Relaxed crystal structures

InHf4S8 (R-3m), relaxed in r2SCAN+rVV10:
{"group": "R-3m", "cell": {"a": 7.196, "c": 22.057}, "sites": [["In", "3a", 0, 0, 0], ["Hf", "3b", 0, 0, 0.5], ["Hf", "9d", 0.5, 0, 0.5], ["S", "6c", 0, 0, 0.2328], ["S", "18h", 0.1665, 0.8335, 0.5672]]}

NaPt4S8 (R-3m), relaxed in r2SCAN+rVV10:
{"group": "R-3m", "cell": {"a": 7.092, "c": 19.226}, "sites": [["Na", "3a", 0, 0, 0], ["Pt", "3b", 0, 0, 0.5], ["Pt", "9d", 0.5, 0, 0.5], ["S", "6c", 0, 0, 0.232], ["S", "18h", 0.1643, 0.8357, 0.1018]]}

HgSn4S8 (R-3m), relaxed in r2SCAN+rVV10:
{"group": "R-3m", "cell": {"a": 7.468, "c": 19.267}, "sites": [["Hg", "3a", 0, 0, 0], ["Sn", "3b", 0, 0, 0.5], ["Sn", "9d", 0.5, 0, 0.5], ["S", "6c", 0, 0, 0.2425], ["S", "18h", 0.1652, 0.8348, 0.0892]]}

HgSn4S8 (R-3m), relaxed in r2SCANh:
{"group": "R-3m", "cell": {"a": 7.458, "c": 19.967}, "sites": [["Hg", "3a", 0, 0, 0], ["Sn", "3b", 0, 0, 0.5], ["Sn", "9d", 0.5, 0, 0.5], ["S", "6c", 0, 0, 0.2389], ["S", "18h", 0.1644, 0.8356, 0.0928]]}

Zr4SnS8 (R-3m), relaxed in r2SCAN+rVV10:
{"group": "R-3m", "cell": {"a": 7.251, "c": 20.27}, "sites": [["Zr", "3a", 0, 0, 0], ["Zr", "9e", 0.5, 0, 0], ["Sn", "3b", 0, 0, 0.5], ["S", "6c", 0, 0, 0.2604], ["S", "18h", 0.1661, 0.8339, 0.0756]]}

CaZr4S8 (R-3m), relaxed in r2SCAN+rVV10:
{"group": "R-3m", "cell": {"a": 7.284, "c": 19.651}, "sites": [["Zr", "3a", 0, 0, 0], ["Zr", "9e", 0.5, 0, 0], ["Ca", "3b", 0, 0, 0.5], ["S", "6c", 0, 0, 0.2586], ["S", "18h", 0.165, 0.835, 0.0769]]}

BaZr4S8 (R-3m), relaxed in r2SCAN+rVV10:
{"group": "R-3m", "cell": {"a": 7.29, "c": 22.574}, "sites": [["Zr", "3a", 0, 0, 0], ["Zr", "9e", 0.5, 0, 0], ["Ba", "3b", 0, 0, 0.5], ["S", "6c", 0, 0, 0.2682], ["S", "18h", 0.1653, 0.8347, 0.0668]]}
